Relaxed structures from a DFT study of an O vacancy near the interface of amorphous Al2O3 on monolayer MoS2

They can include metastable forms and reference structures, such as a clean host or a free molecule. Learned potentials proposed many of the starting structures, and made any amorphous part.

A reaction's end (Al60H10Mo16O93S32), relaxed in r2SCAN+rVV10:
211
Lattice="12.6898 0 0 0 10.9897 0 0 0 19.6064" pbc="T T T"
S 4.245 1.493 1.496
S 1.024 6.949 1.548
S 7.373 1.47 1.593
S 10.525 1.477 1.563
S 2.606 4.2 1.577
S 5.787 4.222 1.577
S 8.955 4.213 1.589
S 12.126 4.204 1.577
S 4.196 6.96 1.568
S 7.368 6.969 1.584
S 10.518 6.956 1.586
S 2.571 9.719 1.599
S 5.767 9.714 1.582
S 8.935 9.72 1.589
S 12.079 9.674 1.632
S 1.007 1.394 1.677
Mo 2.755 0.615 3.134
Mo 5.752 0.577 3.133
Mo 1.021 3.292 3.141
Mo 4.208 3.268 3.124
Mo 7.365 3.307 3.142
Mo 10.537 3.286 3.147
Mo 2.599 6.044 3.121
Mo 8.938 6.038 3.143
Mo 5.786 6.052 3.138
Mo 12.146 6.052 3.123
Mo 0.965 8.732 3.145
Mo 4.182 8.783 3.129
Mo 7.35 8.803 3.136
Mo 12.018 0.519 3.165
Mo 8.974 0.574 3.152
Mo 10.498 8.78 3.161
S 1.02 1.419 4.661
S 4.244 1.495 4.746
S 7.359 1.473 4.697
S 10.528 1.488 4.747
S 2.616 4.218 4.667
S 5.77 4.214 4.69
S 8.952 4.212 4.701
S 12.144 4.225 4.667
S 1.028 6.934 4.714
S 10.529 6.944 4.695
S 4.182 6.96 4.688
S 7.364 6.977 4.693
S 2.578 9.708 4.655
S 5.761 9.714 4.685
S 8.918 9.714 4.711
S 12.099 9.679 4.71
H 2.087 10.835 6.505
H 7.982 7.257 6.773
H 8.558 1.468 6.881
H 10.801 6.439 7.069
H 3.103 2.391 7.298
O 11.218 3.482 7.303
O 2.131 2.733 7.353
O 2.128 0.024 7.462
O 10.546 9.154 7.623
O 9.095 1.492 7.686
O 8.209 7.194 7.736
O 12.174 0.688 7.796
O 4.567 2.162 7.813
H 10.674 6.123 7.756
Al 10.833 1.917 7.865
O 0.712 8.877 7.862
O 3.879 4.941 8.001
O 0.917 5.417 8.036
O 6.622 4.64 8.074
Al 1.146 1.42 8.163
Al 11.989 9.907 8.183
Al 2.286 4.231 8.289
Al 9.719 7.908 8.341
Al 5.228 3.683 8.398
Al 12.201 4.314 8.401
Al 0.984 7.204 8.412
O 2.734 7.654 8.382
Al 2.48 9.507 8.437
O 4.411 9.989 8.403
O 5.558 7.264 8.581
Al 5.032 0.714 8.668
Al 7.005 6.174 8.663
Al 3.984 6.506 8.775
O 6.685 1.154 9.131
O 0.339 2.903 9.168
Al 8.439 1.473 9.388
Al 5.419 8.851 9.353
O 2.06 1.216 9.673
O 10.483 1.967 9.672
O 11.415 4.757 9.893
O 9.956 7.246 9.884
O 0.045 7.314 9.904
O 2.571 3.944 10.004
O 11.901 9.976 9.985
O 9.15 0.003 10.134
O 5.165 3.503 10.202
O 6.78 9.401 10.241
O 2 9.748 10.187
O 7.454 6.279 10.369
O 4.657 0.67 10.454
O 3.664 6.235 10.504
Al 1.568 2.652 10.583
Al 10.889 0.27 10.74
O 7.869 2.6 10.658
Al 11.566 3.034 10.732
Al 11.388 6.345 10.736
O 4.498 8.675 10.841
Al 2.938 0.267 10.917
Al 6.057 1.981 10.871
Al 0.419 8.871 10.873
Al 3.909 4.531 11.109
Al 8.062 10.134 11.177
O 12.238 1.296 11.335
Al 8.783 7.181 11.393
Al 3.312 7.631 11.604
O 0.4 3.382 11.764
Al 6.683 5.672 11.839
Al 5.434 10.013 11.776
O 9.046 8.86 11.877
O 6.852 0.236 12.002
O 10.078 6.186 12.046
O 1.619 7.95 12.022
O 2.39 1.761 12.055
Al 8.649 3.167 12.097
O 10.392 3.485 12.062
O 12.422 5.77 12.226
O 11.927 8.478 12.29
O 5.152 5.053 12.351
O 3.718 10.444 12.373
O 10.398 10.866 12.479
O 5.669 2.345 12.633
O 2.751 4.4 12.565
O 7.531 4.362 12.697
Al 0.524 1.678 12.817
O 7.604 6.847 12.796
Al 0.874 4.515 13.076
Al 10.783 4.943 13.09
Al 0.354 7.215 13.11
Al 10.464 9.183 13.124
O 8.609 1.838 13.214
O 6.026 9.067 13.18
O 3.874 7.211 13.254
O 1.183 0.104 13.611
Al 6.88 1.303 13.649
Al 3.036 2.766 13.617
Al 10.129 1.111 13.689
Al 5.871 3.871 13.758
Al 2.926 10.851 13.832
O 11.812 1.624 14.044
Al 3.321 5.635 13.962
O 1.294 2.92 14.088
O 1.478 5.937 14.068
Al 7.943 5.761 14.153
Al 4.752 8.426 14.189
O 12.036 4.419 14.293
O 9.472 4.834 14.31
O 4.112 3.952 14.532
O 9.287 8.655 14.5
O 3.538 1.316 14.605
O 12.017 7.205 14.633
O 6.678 2.661 14.838
O 6.382 5.305 14.81
Al 7.331 9.188 14.789
O 11.502 9.802 14.781
O 6.779 10.941 14.81
O 3.481 9.538 14.888
Al 0.079 0.005 14.99
O 9.605 0.498 15.206
Al 12.405 2.875 15.371
O 5.87 8.312 15.52
Al 12.548 5.694 15.677
O 3.591 6.065 15.698
O 8.266 6.593 15.77
Al 9.885 7.219 15.838
Al 12.396 8.409 15.956
O 0.996 9.645 15.982
Al 9.869 9.882 16.036
Al 9.706 4.41 16.057
O 0.339 1.314 16.19
O 10.621 2.887 16.214
Al 3.901 1.456 16.367
O 10.814 5.756 16.378
O 8.095 9.676 16.44
O 0.479 4.163 16.479
Al 4.078 4.475 16.452
Al 2.694 9.583 16.478
Al 6.799 2.793 16.611
Al 6.855 5.532 16.614
O 0.814 7.017 16.633
Al 6.892 0.065 16.669
Al 9.671 1.461 16.686
O 10.768 8.435 16.741
O 3.112 2.971 16.761
O 8.124 4.17 16.782
O 5.55 1.348 16.862
O 5.665 4.128 17.034
Al 2.526 6.697 16.994
O 2.808 0.238 17.149
O 7.978 1.489 17.138
Al 5.391 8.136 17.214
O 3.462 8.218 17.302
O 10.425 0.058 17.448
Al 1.771 3.788 17.593
Al 1.163 0.826 17.659
O 6.095 6.683 17.681
O 5.787 9.835 17.708
O 2.758 5.195 17.863
H 11.216 10.88 18.004
O 1.251 2.389 18.547
H 5.422 10.211 18.519
O 0.193 10.653 18.45
H 0.221 10.338 19.36
H 1.089 2.296 19.52

A reaction's end (Al60H10Mo16O93S32), relaxed in r2SCAN+rVV10:
211
Lattice="12.6898 0 0 0 10.9897 0 0 0 19.6064" pbc="T T T"
S 3.516 1.726 1.518
S 6.679 1.727 1.515
S 9.846 1.726 1.521
S 1.909 4.464 1.544
S 5.088 4.469 1.519
S 8.259 4.472 1.513
S 11.442 4.469 1.512
S 0.338 7.216 1.494
S 3.515 7.207 1.514
S 6.674 7.216 1.523
S 9.838 7.227 1.508
S 1.945 9.956 1.529
S 5.099 9.961 1.518
S 8.26 9.966 1.518
S 11.408 9.968 1.523
S 0.309 1.74 1.584
Mo 1.927 0.813 3.074
Mo 5.097 0.807 3.074
Mo 8.259 0.808 3.075
Mo 11.424 0.802 3.089
Mo 0.326 3.574 3.112
Mo 3.507 3.553 3.085
Mo 6.677 3.556 3.078
Mo 9.849 3.567 3.073
Mo 1.921 6.305 3.07
Mo 5.092 6.294 3.082
Mo 8.264 6.3 3.073
Mo 11.435 6.311 3.051
Mo 0.318 9.045 3.054
Mo 3.522 9.033 3.076
Mo 6.682 9.05 3.08
Mo 9.844 9.052 3.081
S 0.332 1.722 4.649
S 3.515 1.714 4.626
S 6.677 1.724 4.638
S 9.842 1.735 4.628
S 5.093 4.463 4.644
S 8.264 4.473 4.637
S 11.421 4.509 4.624
S 0.327 7.222 4.617
S 3.505 7.209 4.64
S 6.682 7.216 4.637
S 9.854 7.218 4.625
S 1.907 9.945 4.583
S 5.096 9.967 4.638
S 8.263 9.969 4.643
S 11.437 9.959 4.635
S 1.925 4.486 4.651
H 2.028 10.568 6.579
H 7.953 7.523 6.935
H 9.226 2.137 7.112
H 3.249 2.3 7.288
O 2.278 2.587 7.34
O 11.55 3.516 7.315
O 2.388 10.871 7.428
H 10.306 5.793 7.569
O 10.706 8.887 7.576
H 12.134 6.783 7.683
O 12.409 0.569 7.844
O 4.766 1.996 7.771
O 8.25 7.199 7.796
O 9.586 1.711 7.897
O 0.88 8.887 7.896
O 6.646 4.543 8.011
Al 11.934 5.036 8.034
O 3.85 4.729 8.134
O 1.094 5.321 8.075
Al 10.083 7.387 8.133
Al 1.419 1.236 8.208
Al 11.429 2.057 8.218
Al 12.056 9.766 8.211
Al 5.262 3.568 8.404
Al 0.989 7.133 8.369
O 2.821 7.551 8.359
Al 2.163 3.984 8.492
Al 2.624 9.378 8.491
O 4.594 9.856 8.461
Al 7.089 6.064 8.623
O 5.597 7.093 8.632
Al 5.218 0.582 8.698
Al 3.983 6.34 8.81
O 6.894 1.046 9.111
O 0.553 2.694 9.182
Al 8.609 1.409 9.373
Al 5.561 8.687 9.407
O 2.436 1.059 9.657
O 11.638 4.888 9.809
O 10.155 7.186 9.862
O 10.978 1.933 9.982
O 0.33 7.309 10.027
O 12.052 9.858 9.997
O 9.429 0.035 10.126
O 5.284 3.351 10.202
O 2.633 3.706 10.18
O 7.64 6.147 10.31
O 6.935 9.323 10.25
O 2.244 9.626 10.264
O 4.93 0.519 10.512
O 8.071 2.558 10.632
O 3.712 6.117 10.563
Al 1.629 2.303 10.652
Al 11.81 3.35 10.672
Al 11.3 0.273 10.802
Al 11.597 6.438 10.76
Al 6.258 1.901 10.865
O 4.715 8.525 10.94
Al 0.646 8.861 10.923
Al 3.2 0.125 10.974
Al 4.012 4.397 11.123
Al 8.295 10.098 11.053
Al 8.972 7.121 11.295
O 0.278 0.825 11.393
Al 3.471 7.524 11.671
O 0.51 3.197 11.832
Al 6.874 5.581 11.789
O 9.215 8.815 11.804
Al 5.706 9.917 11.776
O 7.133 0.15 12.004
O 10.584 3.595 12.002
Al 8.889 3.118 12.059
O 10.305 6.273 12.11
O 2.668 1.638 12.156
O 12.625 5.685 12.247
O 1.82 7.934 12.176
O 5.356 4.929 12.293
O 12.103 8.399 12.311
O 3.991 10.337 12.45
O 10.695 10.809 12.484
O 5.936 2.254 12.633
O 2.911 4.349 12.659
O 7.753 4.298 12.692
O 7.785 6.778 12.727
Al 0.811 1.494 12.925
Al 10.581 9.082 12.988
Al 1.042 4.399 13.091
Al 10.993 4.964 13.098
Al 0.517 7.154 13.144
O 8.894 1.799 13.199
O 6.274 8.994 13.218
O 4.066 7.1 13.349
Al 7.153 1.23 13.627
Al 3.253 2.681 13.634
Al 10.377 1.019 13.709
Al 6.138 3.795 13.698
O 1.478 0.002 13.823
Al 3.217 10.8 13.899
Al 3.429 5.566 14.037
O 12.054 1.524 14.081
O 1.518 2.828 14.139
Al 8.152 5.73 14.108
O 1.6 5.852 14.154
Al 4.972 8.366 14.195
O 12.225 4.331 14.303
O 9.69 4.818 14.314
O 4.387 3.861 14.5
O 9.522 8.642 14.453
O 3.795 1.276 14.685
O 12.146 7.137 14.671
O 6.942 2.602 14.831
O 6.604 5.242 14.813
Al 7.549 9.125 14.769
O 7.008 10.891 14.814
O 11.774 9.742 14.949
O 3.719 9.47 14.962
Al 0.325 10.929 15.131
O 9.825 0.415 15.216
Al 12.644 2.815 15.384
O 6.088 8.224 15.529
Al 0.118 5.628 15.665
O 8.511 6.575 15.72
O 3.691 5.845 15.835
Al 10.186 7.11 15.762
Al 9.972 4.332 16.033
Al 12.594 8.362 16.007
Al 10.099 9.784 16.027
O 10.86 2.803 16.222
O 0.564 1.286 16.27
Al 4.481 4.313 16.267
O 1.206 9.616 16.253
Al 4.143 1.42 16.436
O 11.069 5.656 16.404
O 8.312 9.606 16.436
O 0.735 4.1 16.477
Al 2.945 9.51 16.543
Al 7.088 2.74 16.597
Al 7.155 5.5 16.602
O 1.025 6.989 16.626
Al 7.133 0.004 16.658
Al 9.911 1.381 16.682
O 3.413 2.996 16.842
O 8.401 4.124 16.782
O 10.947 8.327 16.781
O 5.8 1.301 16.898
O 5.973 4.074 17.061
Al 2.695 6.601 17.135
O 3.071 0.186 17.234
O 8.225 1.427 17.154
Al 5.639 8.061 17.22
O 3.703 8.121 17.352
O 10.635 10.977 17.483
Al 2.02 3.807 17.63
Al 1.414 0.769 17.698
O 6.389 6.63 17.701
O 6.018 9.773 17.715
H 11.41 10.861 18.065
O 2.669 5.273 18.229
H 5.511 10.214 18.407
O 1.567 2.348 18.572
O 0.377 10.837 18.722
H 0.544 9.932 18.988
H 1.018 2.361 19.38

A reaction's end (Al60H10Mo16O93S32), relaxed in r2SCAN+rVV10:
211
Lattice="12.6898 0 0 0 10.9897 0 0 0 19.6064" pbc="T T T"
S 7.719 0.923 1.448
S 2.97 3.686 1.447
S 6.135 3.673 1.433
S 4.548 6.431 1.434
S 7.723 6.42 1.438
S 6.128 9.167 1.45
S 9.307 9.177 1.445
S 1.395 0.925 1.506
S 4.544 0.918 1.451
S 10.885 0.94 1.469
S 9.31 3.671 1.452
S 12.465 3.692 1.487
S 1.37 6.444 1.465
S 10.892 6.43 1.456
S 2.957 9.174 1.47
S 12.477 9.162 1.49
Mo 2.975 0.01 3.036
Mo 6.134 0.011 3.009
Mo 9.3 0.013 3.015
Mo 12.468 0.024 3.022
Mo 1.389 2.781 3.02
Mo 4.555 2.76 2.999
Mo 7.716 2.76 3
Mo 10.885 2.763 3.032
Mo 2.973 5.517 2.996
Mo 6.13 5.504 2.992
Mo 9.306 5.504 3.006
Mo 12.481 5.526 3.025
Mo 4.551 8.249 3.014
Mo 1.377 8.258 3.036
Mo 7.721 8.258 2.995
Mo 10.877 8.257 3.02
S 7.713 6.423 4.545
S 1.367 0.95 4.561
S 4.561 0.937 4.575
S 7.713 0.933 4.568
S 10.878 0.932 4.587
S 2.985 3.693 4.556
S 6.132 3.678 4.558
S 9.291 3.677 4.574
S 12.489 3.686 4.578
S 1.399 6.415 4.574
S 4.556 6.417 4.565
S 10.872 6.422 4.569
S 2.971 9.164 4.592
S 6.139 9.167 4.566
S 9.289 9.171 4.57
S 12.463 9.19 4.575
H 0.09 7.474 6.332
H 1.773 10.844 6.571
H 12.147 7.245 6.711
H 8.057 7.012 6.796
H 8.936 2.452 7.178
H 2.912 2.596 7.267
O 1.94 2.865 7.334
O 2.107 0.123 7.436
O 11.116 3.783 7.357
O 10.484 9.118 7.611
O 4.433 2.239 7.781
O 8.176 7.11 7.755
O 12.122 0.826 7.858
O 9.271 1.921 7.909
O 0.617 9.139 7.979
O 6.3 4.773 8.063
O 3.495 4.984 8.139
Al 11.496 5.29 8.1
O 0.671 5.635 8.101
Al 1.124 1.493 8.203
Al 9.975 7.57 8.193
Al 11.122 2.31 8.25
Al 11.788 10.035 8.251
Al 4.904 3.808 8.427
Al 0.777 7.405 8.439
O 2.572 7.798 8.389
Al 1.768 4.265 8.503
Al 2.367 9.64 8.524
O 4.303 10.095 8.48
O 5.361 7.34 8.641
Al 4.903 0.833 8.709
Al 6.843 6.269 8.665
Al 3.743 6.579 8.82
O 6.572 1.294 9.129
O 0.236 2.958 9.154
Al 8.287 1.642 9.392
Al 5.29 8.93 9.425
O 2.118 1.316 9.664
O 11.28 5.099 9.896
O 9.826 7.478 9.944
O 10.667 2.174 10.011
O 12.671 7.55 10.02
O 11.754 10.115 10.031
O 9.114 0.281 10.163
O 4.927 3.58 10.223
O 2.275 3.984 10.186
O 6.651 9.562 10.286
O 1.947 9.877 10.29
O 7.331 6.401 10.364
O 4.61 0.762 10.524
O 3.428 6.363 10.567
Al 1.29 2.558 10.652
O 7.746 2.803 10.651
Al 10.982 0.517 10.831
Al 11.447 3.582 10.753
Al 11.253 6.674 10.804
Al 5.928 2.145 10.883
O 4.417 8.767 10.947
Al 0.331 9.103 10.944
Al 2.881 0.389 10.995
Al 3.676 4.64 11.138
Al 7.997 10.344 11.113
O 12.655 1.095 11.393
Al 8.653 7.396 11.367
Al 3.169 7.768 11.677
Al 6.545 5.843 11.831
Al 5.388 10.162 11.797
O 0.181 3.446 11.856
O 8.908 9.082 11.905
O 6.805 0.397 12.031
Al 8.538 3.36 12.094
O 10.241 3.809 12.08
O 2.349 1.898 12.16
O 9.967 6.504 12.164
O 1.504 8.15 12.163
O 5.026 5.171 12.315
O 12.295 5.931 12.273
O 11.798 8.647 12.338
O 10.388 0.084 12.511
O 3.67 10.584 12.463
O 5.605 2.5 12.653
O 7.417 4.549 12.729
O 2.581 4.598 12.671
O 7.448 7.033 12.784
Al 0.485 1.753 12.935
Al 0.714 4.649 13.113
Al 10.651 5.205 13.149
Al 10.309 9.357 13.09
O 8.543 2.039 13.23
Al 0.202 7.392 13.163
O 5.944 9.239 13.243
O 3.742 7.345 13.363
Al 2.924 2.925 13.646
Al 10.04 1.282 13.727
Al 6.809 1.471 13.655
Al 5.801 4.04 13.723
O 1.148 0.252 13.81
Al 2.886 0.05 13.91
O 11.722 1.778 14.09
Al 3.103 5.81 14.053
O 1.191 3.075 14.156
Al 7.811 5.972 14.156
O 1.278 6.099 14.171
Al 4.642 8.61 14.216
O 11.893 4.575 14.331
O 9.347 5.06 14.363
O 4.05 4.103 14.519
O 9.18 8.866 14.514
O 3.458 1.516 14.698
O 11.819 7.368 14.686
O 6.662 0.142 14.84
Al 7.207 9.364 14.795
O 6.595 2.845 14.859
O 6.26 5.481 14.851
O 11.419 9.968 14.894
O 3.395 9.717 14.976
Al 12.676 0.16 15.112
O 9.488 0.653 15.227
Al 12.304 3.047 15.401
O 5.751 8.456 15.552
Al 12.46 5.864 15.694
O 8.161 6.809 15.776
Al 9.827 7.359 15.804
O 3.354 6.082 15.854
Al 12.257 8.588 16.013
Al 9.625 4.576 16.08
Al 9.739 10.026 16.057
O 10.515 3.041 16.245
O 0.873 9.825 16.167
O 0.214 1.501 16.27
Al 4.139 4.55 16.288
O 10.724 5.905 16.438
Al 3.793 1.649 16.451
O 0.389 4.332 16.496
Al 2.591 9.742 16.544
O 7.958 9.85 16.47
Al 6.741 2.984 16.626
Al 6.806 5.744 16.646
Al 6.781 0.249 16.68
Al 9.564 1.617 16.698
O 0.678 7.214 16.658
O 8.053 4.364 16.827
O 10.62 8.582 16.794
O 5.449 1.545 16.924
O 3.071 3.226 16.855
O 5.624 4.316 17.096
O 2.707 0.419 17.247
O 7.878 1.668 17.169
Al 2.35 6.832 17.153
Al 5.286 8.305 17.242
O 3.35 8.358 17.362
O 10.268 0.215 17.499
Al 1.682 4.037 17.632
Al 1.05 1.006 17.717
O 6.038 6.88 17.741
O 5.646 10.027 17.721
H 11.076 0.073 18.039
O 2.334 5.495 18.241
H 5.117 10.491 18.38
O 1.187 2.59 18.577
O 12.667 10.975 18.578
H 0.147 10.286 19.225
H 0.593 2.726 19.334

A reaction's end (Al60H10Mo16O93S32), relaxed in r2SCAN+rVV10:
211
Lattice="12.6898 0 0 0 10.9897 0 0 0 19.6064" pbc="T T T"
S 4.544 0.869 1.508
S 7.717 0.873 1.51
S 10.882 0.883 1.528
S 2.971 3.644 1.506
S 6.136 3.624 1.498
S 9.308 3.623 1.519
S 12.463 3.641 1.536
S 1.367 6.392 1.531
S 4.544 6.378 1.503
S 7.723 6.364 1.505
S 10.888 6.376 1.526
S 2.955 9.119 1.529
S 6.126 9.114 1.513
S 9.304 9.12 1.511
S 12.473 9.11 1.547
S 1.388 0.872 1.556
Mo 1.388 2.731 3.068
Mo 4.553 2.711 3.058
Mo 7.715 2.708 3.065
Mo 10.887 2.709 3.089
Mo 2.965 5.47 3.068
Mo 6.129 5.453 3.06
Mo 9.305 5.453 3.079
Mo 12.479 5.471 3.088
Mo 1.373 8.208 3.097
Mo 4.548 8.198 3.077
Mo 7.717 8.2 3.058
Mo 10.877 8.204 3.085
Mo 2.973 10.949 3.088
Mo 6.132 10.95 3.07
Mo 9.297 10.949 3.076
Mo 12.464 10.955 3.083
S 1.364 0.902 4.606
S 4.554 0.886 4.632
S 7.711 0.879 4.631
S 10.877 0.878 4.645
S 2.98 3.641 4.612
S 6.128 3.624 4.622
S 9.294 3.621 4.637
S 12.495 3.628 4.629
S 1.38 6.376 4.649
S 4.552 6.368 4.632
S 7.709 6.367 4.619
S 10.884 6.373 4.643
S 2.968 9.118 4.649
S 6.137 9.115 4.629
S 9.285 9.116 4.63
S 12.461 9.125 4.646
H 1.764 10.771 6.569
H 7.662 7.773 6.961
H 8.983 2.5 7.16
H 2.993 2.499 7.276
O 2.018 2.777 7.327
O 11.23 3.782 7.308
O 2.137 0.063 7.413
H 10.032 6.09 7.619
H 11.924 6.981 7.553
O 10.445 9.115 7.583
O 12.145 0.793 7.823
O 4.5 2.204 7.769
O 7.943 7.467 7.833
O 9.321 1.955 7.88
O 0.615 9.105 7.908
O 6.378 4.759 8.022
Al 11.665 5.279 8.036
O 3.574 4.923 8.134
O 0.827 5.518 8.114
Al 1.158 1.429 8.184
Al 11.187 2.309 8.217
Al 9.767 7.658 8.178
Al 11.796 9.993 8.21
O 2.547 7.751 8.341
Al 4.992 3.777 8.408
Al 0.718 7.34 8.352
Al 1.884 4.167 8.493
Al 2.361 9.573 8.489
O 4.33 10.058 8.46
Al 6.806 6.283 8.641
O 5.31 7.297 8.639
Al 4.949 0.786 8.694
Al 3.699 6.536 8.806
O 6.622 1.253 9.11
O 0.277 2.902 9.132
Al 8.337 1.634 9.357
Al 5.29 8.89 9.414
O 2.145 1.255 9.647
O 11.332 5.124 9.81
O 9.85 7.45 9.899
O 10.708 2.166 9.979
O 0.021 7.524 10
O 11.779 10.087 9.992
O 9.151 0.258 10.118
O 5.005 3.561 10.203
O 2.347 3.887 10.181
O 7.349 6.374 10.328
O 6.662 9.531 10.263
O 1.973 9.823 10.26
O 4.646 0.728 10.506
Al 1.313 2.494 10.637
O 7.787 2.775 10.625
O 3.415 6.319 10.558
Al 11.486 3.599 10.692
Al 11.018 0.498 10.794
Al 11.291 6.675 10.773
Al 5.976 2.107 10.865
O 4.437 8.726 10.943
Al 0.36 9.066 10.908
Al 2.916 0.335 10.968
Al 3.716 4.598 11.12
Al 8.019 10.326 11.062
Al 8.669 7.365 11.333
O 0.001 1.053 11.373
Al 3.18 7.731 11.663
O 0.206 3.419 11.815
Al 6.571 5.804 11.798
Al 5.42 10.129 11.776
O 8.925 9.055 11.85
O 6.841 0.372 12.002
O 10.272 3.821 12.014
Al 8.579 3.341 12.062
O 9.998 6.493 12.123
O 2.372 1.847 12.151
O 12.319 5.9 12.243
O 1.524 8.133 12.16
O 5.053 5.142 12.295
O 11.809 8.606 12.297
O 3.701 10.548 12.445
O 10.414 0.051 12.475
O 5.64 2.469 12.631
O 7.446 4.519 12.699
O 2.608 4.56 12.655
O 7.474 7 12.748
Al 0.513 1.71 12.919
Al 10.319 9.321 13.036
Al 0.738 4.612 13.082
Al 10.683 5.191 13.111
Al 0.222 7.363 13.138
O 8.587 2.021 13.2
O 5.975 9.209 13.223
O 3.763 7.311 13.349
Al 6.849 1.446 13.63
Al 2.947 2.891 13.626
Al 10.071 1.242 13.699
Al 5.83 4.008 13.7
O 1.171 0.214 13.801
Al 2.91 0.023 13.887
Al 3.124 5.776 14.035
O 11.748 1.743 14.068
O 1.211 3.04 14.13
Al 7.836 5.945 14.124
O 1.297 6.063 14.146
Al 4.664 8.582 14.192
O 11.917 4.542 14.3
O 9.378 5.04 14.325
O 4.079 4.067 14.499
O 9.206 8.842 14.47
O 3.479 1.486 14.683
O 11.838 7.338 14.658
O 6.693 0.116 14.811
O 6.634 2.817 14.834
O 6.288 5.452 14.822
Al 7.232 9.335 14.766
O 11.448 9.939 14.882
O 3.418 9.689 14.957
Al 0.014 0.128 15.106
O 9.51 0.621 15.197
Al 12.329 3.016 15.376
O 5.774 8.43 15.528
Al 12.49 5.831 15.662
O 8.19 6.783 15.741
O 3.37 6.041 15.839
Al 9.861 7.322 15.767
Al 9.654 4.543 16.042
Al 12.281 8.557 15.991
Al 9.769 9.992 16.022
O 10.541 3.009 16.213
O 0.895 9.797 16.168
O 0.24 1.474 16.259
Al 4.166 4.513 16.265
Al 3.817 1.619 16.435
O 10.753 5.869 16.407
O 7.986 9.818 16.438
O 0.416 4.299 16.47
Al 2.617 9.713 16.527
Al 6.771 2.953 16.6
Al 6.835 5.715 16.615
O 0.703 7.183 16.627
Al 6.809 0.217 16.652
Al 9.591 1.584 16.668
O 3.095 3.196 16.844
O 8.084 4.336 16.793
O 10.64 8.544 16.766
O 5.476 1.514 16.897
O 7.906 1.636 17.145
O 5.654 4.285 17.069
Al 2.371 6.8 17.137
O 2.731 0.389 17.235
Al 5.313 8.274 17.218
O 3.376 8.325 17.342
O 10.302 0.184 17.465
Al 1.702 4.008 17.619
Al 1.073 0.976 17.709
O 6.067 6.848 17.712
O 5.679 9.994 17.702
H 11.096 0.041 18.024
O 2.339 5.471 18.234
H 5.15 10.459 18.36
O 1.216 2.561 18.575
O 0.003 10.959 18.593
H 0.178 10.268 19.236
H 0.637 2.687 19.345
